Relaxed surfaces of AlLiHg2O4 (P2/c)

Miller indices refer to the conventional cell with roughly a = 4.7 Å, b = 4.7 Å, c = 10.9 Å, beta = 106.8°. A slab's termination, or an adsorbate's site, needn't be the most stable one. Unless it was free, the lattice is the bulk crystal's, which may come from another functional.

A (110) slab (8 Al, 16 Hg, 8 Li and 32 O atoms), relaxed in r2SCAN:
64
Lattice="6.5896 0 0 -2.2271 10.6657 0 0 0 27.4626" pbc="T T F"
O -0.897 9.573 7.319
Hg 0.042 0.368 7.474
O 5.341 1.802 7.819
O 4.028 7.333 8.147
O 0.462 7.287 8.196
Al -1.033 8.235 8.423
Li 2.232 8.006 8.53
Hg 0.47 5.4 8.783
Hg 3.99 5.46 8.793
Al 5.48 2.581 9.369
O 0.439 3.519 9.471
O 4 3.592 9.537
Li 2.23 2.733 9.712
O -1.061 8.802 10.145
O 2.24 8.727 10.348
Hg 4.392 10.439 10.472
Hg 1.104 10.366 10.607
O 5.509 1.446 10.753
O 2.215 1.33 11.013
O 0.7 6.506 11.296
O 3.688 6.514 11.299
Al 2.197 7.449 11.575
Li -1.087 7.467 11.561
Hg 0.678 4.673 12.1
Hg 3.751 4.677 12.103
Al 2.234 1.9 12.698
Li 5.509 1.907 12.679
O 0.741 2.843 12.924
O 3.731 2.845 12.931
O 2.222 8.037 13.259
O -1.074 7.981 13.529
Hg 1.094 9.661 13.626
Hg 4.388 9.618 13.836
O 2.194 0.632 13.933
O 5.487 0.575 14.204
O 0.379 5.77 14.539
O 3.979 5.767 14.531
Al -1.114 6.713 14.765
Li 2.2 6.706 14.783
Hg 0.442 3.94 15.363
Hg 3.958 3.935 15.359
Li 2.207 1.146 15.901
Al 5.513 1.163 15.887
O 0.42 2.106 16.166
O 4.022 2.099 16.163
O -1.095 7.283 16.45
O 2.201 7.167 16.71
Hg 4.379 8.913 16.855
Hg 1.09 8.839 16.991
O 3.243 10.551 17.115
O -0.046 10.476 17.317
Li -1.11 5.879 17.75
O 3.71 5.021 17.926
O 0.681 5.094 17.992
Al 2.229 6.032 18.094
Hg 0.65 3.213 18.68
Hg 3.72 3.153 18.669
Li 5.478 0.607 18.932
Al 2.153 0.377 19.039
O 0.658 1.325 19.267
O 3.682 1.279 19.316
O 2.369 6.81 19.644
Hg 1.078 8.245 19.988
O -0.21 9.705 20.144

A (11-2) slab (8 Al, 16 Hg, 8 Li and 32 O atoms), relaxed in r2SCAN with the first 20 atoms held:
64
Lattice="6.5896 0 0 -2.1922 11.313 0 0 0 27.2617" pbc="T T F"
O 4.49 1.709 11.353
Hg 0.49 9.482 12.11
Hg 4.012 9.475 12.114
O 2.204 5.934 12.87
Li 1.188 1.405 13.094
Al 4.47 1.41 13.106
O -1.093 6.037 13.147
O 5.971 0.521 13.449
O 2.971 0.507 13.451
Hg 3.355 4.419 13.525
Hg 0.062 4.499 13.737
O 0.446 8.41 13.811
O 4.036 8.397 13.813
O 4.509 2.881 14.115
Al -1.053 7.507 14.156
Li 2.229 7.512 14.168
O 1.213 2.983 14.392
Hg 3.802 10.756 15.148
Hg 0.734 10.749 15.152
O -1.073 7.208 15.908
O 5.668 2.905 6.235
Li 2.149 5.086 6.379
O 3.947 5.268 6.909
O 0.375 5.392 6.948
Al 5.487 4.364 7.154
Hg 0.155 1.613 7.261
O 1.26 0.434 8.359
Hg 3.793 6.192 8.699
Hg 0.501 6.319 8.723
O 5.395 4.153 8.955
Al 1.167 0.111 10.066
Hg -0.047 2.922 10.066
O 2.025 4.643 10.228
Li 4.454 0.031 10.339
O 4.04 10.563 10.448
O 0.493 10.589 10.465
O 3.675 6.905 10.586
O 0.644 6.979 10.63
Hg 3.23 3.129 10.718
O 1.144 1.62 11.065
Al 2.148 6.165 11.144
Li -1.14 6.573 11.322
Li 4.556 2.345 15.94
Al 1.269 2.753 16.118
O 2.272 7.297 16.197
Hg 0.186 5.789 16.543
O 2.773 1.938 16.631
O -0.258 2.013 16.676
O 0.731 9.641 16.797
O 3.774 9.668 16.813
Li -1.037 8.887 16.923
O 1.392 4.275 17.034
Hg 3.463 5.995 17.196
Al 2.25 8.806 17.196
O 4.612 4.765 18.307
Hg 2.916 2.598 18.538
Hg -0.376 2.725 18.563
O 2.156 8.484 18.903
Hg 3.261 7.304 20.001
Al 4.519 4.554 20.108
O 3.042 3.526 20.314
O -0.531 3.65 20.353
Li 1.268 3.832 20.883
O 4.338 6.012 21.027

A (11-2) slab (12 Al, 24 Hg, 12 Li and 48 O atoms), relaxed in r2SCAN with the first 20 atoms held:
96
Lattice="6.5896 0 0 -2.1922 11.313 0 0 0 33.3388" pbc="T T F"
O 1.213 2.983 14.392
Hg 3.802 10.756 15.148
Hg 0.734 10.749 15.152
O -1.073 7.208 15.908
Al 1.193 2.684 16.144
Li 4.5 2.679 16.132
O 2.22 7.311 16.186
O -0.307 1.781 16.489
O 2.693 1.794 16.487
Hg 0.077 5.693 16.563
Hg 3.374 5.773 16.776
O 3.758 9.684 16.85
O 0.758 9.671 16.852
O 1.232 4.155 17.153
Li -1.049 8.786 17.206
Al 2.259 8.781 17.194
O 4.525 4.257 17.43
Hg 2.717 0.717 18.187
Hg 6.239 0.71 18.191
O 2.239 8.482 18.947
O 5.577 2.949 6.317
Li 2.078 5.113 6.49
O 3.867 5.287 7.051
O 0.314 5.395 7.093
Hg 0.124 1.642 7.257
Al 5.41 4.381 7.276
O 1.287 0.443 8.269
Hg 3.692 6.172 8.855
Hg 0.459 6.285 8.885
O 5.323 4.148 9.073
Al 1.183 0.071 9.966
Hg -0.081 2.876 10.099
Li 4.459 0.024 10.3
O 4.044 10.522 10.305
O 0.508 10.539 10.356
O 1.934 4.604 10.512
O 3.585 6.88 10.741
O 0.58 6.947 10.791
Hg 3.198 3.095 10.86
O 1.148 1.547 11.012
O 4.507 1.668 11.383
Al 2.075 6.152 11.37
Li -1.221 6.519 11.428
Hg 0.501 9.426 12.002
Hg 4.017 9.43 11.968
Li 1.159 1.375 13.03
Al 4.478 1.391 13.135
O 2.164 5.994 13.116
O -1.142 6.026 13.225
O 5.974 0.492 13.443
O 2.967 0.497 13.45
Hg 3.327 4.425 13.657
O 0.443 8.403 13.74
O 4.057 8.417 13.715
Hg 0.028 4.475 13.752
O 4.509 2.865 14.141
Al -1.054 7.535 14.166
Li 2.235 7.578 14.225
Li 1.216 3.888 19.114
Al 4.505 3.93 19.173
O -1.058 8.601 19.198
O 5.985 3.048 19.624
O 3.008 3.062 19.599
Hg 3.423 6.991 19.587
Hg 0.124 7.041 19.682
O 0.485 10.968 19.888
O 4.067 10.974 19.896
O 4.593 5.44 20.114
O 1.287 5.471 20.223
Al -1.026 10.075 20.203
Li 2.293 10.09 20.309
Hg 2.951 2.039 21.337
Hg 6.025 2.035 21.371
Li 4.672 4.947 21.911
Al 1.376 5.314 21.969
O -1.055 9.798 21.956
O 2.303 9.919 22.327
O 2.872 4.519 22.548
Hg 0.253 8.37 22.479
O -0.133 4.586 22.598
O 1.517 6.861 22.827
Li 1.185 0.128 23.038
O 2.944 0.926 22.982
O 5.997 0.944 23.034
Hg 3.532 8.589 23.239
Al 4.46 0.081 23.373
O 4.718 7.317 24.266
Hg 2.993 5.181 24.454
Hg -0.24 5.294 24.484
O 2.164 11.023 25.07
Al 4.631 7.084 26.063
Hg 3.327 9.824 26.082
O 3.138 6.07 26.246
O -0.415 6.178 26.288
Li 1.373 6.352 26.849
O 4.464 8.516 27.022

A (112) slab (10 Al, 20 Hg, 10 Li and 40 O atoms), relaxed in r2SCAN:
80
Lattice="6.5896 0 0 -2.2619 13.6519 0 0 0 26.879" pbc="T T F"
O 2.356 13.264 6.953
O 4.495 5.537 7.288
Hg 3.711 3.756 7.667
Hg 3.314 11.97 8.034
O 3.086 1.859 8.057
Al 4.549 0.893 8.185
O 6.134 1.668 8.186
Li 1.356 0.944 8.251
Al 5.007 6.103 8.868
Hg 0.283 3.397 9.032
O -0.047 7.096 8.965
Li 1.771 6.211 9.071
Hg 0.22 9.029 9.347
O 3.531 7.038 9.434
Hg 3.739 8.981 9.571
O 4.081 10.973 9.643
O 0.427 10.99 9.711
O 4.392 0.062 9.815
O 1.891 4.492 9.795
O 5.255 4.742 9.894
O -1.128 13.418 9.905
Al -1.018 11.737 10.388
Li 1.94 11.888 10.544
Hg 3.263 1.329 10.925
Hg -0.015 1.006 11.065
Al 1.996 4.172 11.519
Li 5.271 4.145 11.618
O 2.059 2.474 12.055
Hg 0.502 6.858 12.119
O 0.629 8.879 12.085
O 3.606 8.928 12.146
O -1.117 11.431 12.127
O 0.503 4.845 12.241
O 3.455 4.88 12.239
Hg 3.596 6.887 12.177
O 5.465 2.167 12.305
O 2.115 11.348 12.389
Al 2.094 9.61 12.82
Li -1.137 9.549 12.852
Hg 4.347 12.608 13.306
Hg 1.031 12.571 13.573
Li 2.188 1.978 14.027
Al 5.546 1.917 14.059
O 5.525 0.179 14.49
O 4.185 6.647 14.64
O 0.547 6.682 14.638
O 2.175 9.36 14.574
O 4.034 2.599 14.733
Hg 4.044 4.64 14.702
O 2.167 0.096 14.752
O 0.421 2.648 14.794
Hg 0.548 4.669 14.76
O -1.009 9.053 14.824
Li 2.369 7.381 15.261
Al -0.946 7.355 15.36
Hg 1.065 10.521 15.814
Hg 4.377 10.198 15.954
Li 3.439 13.291 16.335
Al -0.193 13.441 16.491
O 2.385 6.785 16.985
O -0.084 11.761 16.974
O -0.841 7.035 17.084
O 3.248 11.465 17.064
O 0.624 0.537 17.168
O 3.559 0.554 17.236
Hg 3.901 2.546 17.308
O 4.109 4.488 17.445
Hg 0.83 2.498 17.532
Li -0.721 5.316 17.808
Hg 0.767 8.13 17.847
O 1.098 4.431 17.914
Al 2.633 5.424 18.011
Li -0.306 10.583 18.628
O 1.506 9.859 18.693
Al 3.091 10.634 18.694
O 4.554 9.668 18.822
Hg 2.065 13.208 18.845
Hg 3.929 7.771 19.212
O 3.145 5.99 19.591
O 3.022 11.915 19.926

A (100) slab (12 Al, 24 Hg, 12 Li and 48 O atoms), relaxed in r2SCAN:
96
Lattice="9.2945 0 0 0 10.8957 0 0 0 27.5605" pbc="T T F"
Li 1.571 2.211 7.529
Li 7.724 7.659 7.529
O 4.535 3.493 7.906
O 4.759 8.941 7.906
O 0.168 3.261 7.985
O 9.127 8.709 7.985
Hg 5.547 5.138 8.194
Hg 3.747 10.586 8.194
Hg 0.989 5.046 8.316
Hg 8.305 10.494 8.316
O 2.832 1.443 8.57
O 6.463 6.891 8.57
O 7.524 1.356 8.731
O 1.77 6.804 8.731
Al 3.817 2.747 9.325
Al 5.477 8.195 9.325
Al 8.479 2.687 9.368
Al 0.815 8.135 9.368
O 7.386 3.921 10.03
O 1.909 9.369 10.03
O 2.694 3.91 10.091
O 6.601 9.358 10.091
Hg 5.781 0.306 10.348
Hg 3.513 5.754 10.348
Hg 1.131 0.299 10.388
Hg 8.163 5.747 10.388
O 4.903 2.117 10.583
O 4.391 7.565 10.583
O 0.296 2.119 10.657
O 8.999 7.567 10.657
Li 6.133 3.393 11.536
Li 3.161 8.841 11.536
Li 1.505 3.392 11.592
Li 7.789 8.84 11.592
O 0.229 4.684 12.463
O 4.867 4.677 12.458
O 4.427 10.125 12.458
O 9.066 10.132 12.463
Hg 3.578 1.03 12.731
Hg 8.212 1.037 12.736
Hg 1.083 6.485 12.736
Hg 5.717 6.478 12.731
O 2.767 2.838 13.078
O 7.41 2.855 13.055
O 1.885 8.303 13.055
O 6.527 8.286 13.078
Al 3.838 4.068 13.782
Al 8.485 4.073 13.779
Al 0.809 9.521 13.779
Al 5.456 9.516 13.782
O 2.762 5.286 14.506
O 7.415 5.303 14.482
O 6.532 10.734 14.506
O 1.88 10.751 14.482
Hg 1.07 1.663 14.83
Hg 5.73 1.657 14.825
Hg 3.564 7.105 14.825
Hg 8.225 7.111 14.83
O 0.22 3.465 15.103
O 4.876 3.458 15.098
O 4.419 8.905 15.098
O 9.074 8.913 15.103
Li 1.486 4.749 16.024
Li 6.153 4.75 15.969
Li 3.142 10.198 15.969
Li 7.809 10.196 16.024
O 4.352 0.575 16.904
O 4.943 6.022 16.904
O 9.039 0.577 16.978
O 0.256 6.025 16.978
Hg 3.516 2.395 17.173
Hg 8.16 2.387 17.213
Hg 1.134 7.835 17.213
Hg 5.779 7.843 17.173
O 2.739 4.221 17.531
O 7.341 4.231 17.47
O 1.953 9.679 17.47
O 6.556 9.669 17.531
Al 5.463 0.007 18.193
Al 8.464 5.394 18.236
Al 3.832 5.455 18.193
Al 0.83 10.842 18.236
O 6.417 1.337 18.83
O 2.877 6.785 18.83
O 1.816 1.25 18.99
O 7.479 6.698 18.99
Hg 5.637 3.096 19.245
Hg 3.658 8.543 19.245
Hg 0.9 3.004 19.366
Hg 8.394 8.452 19.366
O 4.815 4.881 19.575
O 4.479 10.328 19.575
O 9.182 4.649 19.655
O 0.112 10.096 19.655
Li 3.077 0.483 20.032
Li 6.218 5.931 20.032

A (001) slab (2 Al, 4 Hg, 2 Li and 8 O atoms), relaxed in r2SCAN:
16
Lattice="4.6473 0 0 0 4.6719 0 0 0 24.5649" pbc="T T F"
Hg 3.791 3.072 8.068
O 2.588 1.6 8.668
O 0.341 4.549 8.662
Al 3.788 0.741 9.661
Li 1.461 3.102 9.678
O 0.132 1.877 10.63
O 2.762 4.325 10.652
Hg 1.067 1.103 12.238
Hg 3.58 3.569 12.327
O 1.885 0.347 13.913
O 4.516 2.795 13.935
Li 3.186 1.57 14.887
Al 0.859 3.931 14.903
O 4.307 0.123 15.903
O 2.059 3.072 15.897
Hg 0.856 1.6 16.496

A (011) slab (6 Al, 12 Hg, 6 Li and 24 O atoms), relaxed in r2SCAN:
48
Lattice="4.6719 0 0 1.5306 11.4213 0 0 0 26.2531" pbc="T T F"
O 3.315 3.159 7.123
Li 4.578 10.179 7.578
O 3.236 8.948 7.803
Hg 1.608 2.562 7.911
Hg 4.039 7.124 7.896
O 4.848 5.341 8.159
Al 3.895 3.936 8.621
O 5.975 10.723 8.616
Al 2.259 9.367 9.237
O 4.882 2.651 9.369
O 1.155 8.069 9.737
O 2.71 4.332 9.9
Hg 1.912 6.191 9.857
Hg 3.673 0.557 10
O 3.386 9.822 10.533
Li 1.53 2.986 10.855
Li 4.621 8.439 11.296
O 2.833 1.606 11.514
O 3.337 7.051 12.013
Hg 2.645 10.995 11.99
Hg 4.166 5.22 12.124
O 4.968 3.387 12.346
O 1.231 8.791 12.836
Al 3.907 2.049 12.864
O 0.299 0.739 13.417
Al 2.296 7.481 13.389
O 1.235 6.143 13.907
Hg 2.037 4.311 14.13
O 2.866 2.48 14.24
Hg 5.088 9.957 14.264
O 3.369 7.924 14.739
Li 1.581 1.092 14.957
Li 4.672 6.545 15.398
O 4.348 11.13 15.72
Hg 2.53 8.974 16.253
Hg 4.291 3.339 16.396
O 3.493 5.198 16.353
O 0.376 1.462 16.516
O 1.32 6.88 16.884
Al 3.943 0.163 17.016
Al 2.308 5.595 17.632
O 1.758 10.229 17.637
O 1.354 4.19 18.094
Hg 4.595 6.968 18.342
Hg 2.163 2.407 18.358
O 2.967 0.582 18.45
Li 3.155 10.773 18.675
O 2.888 6.371 19.13
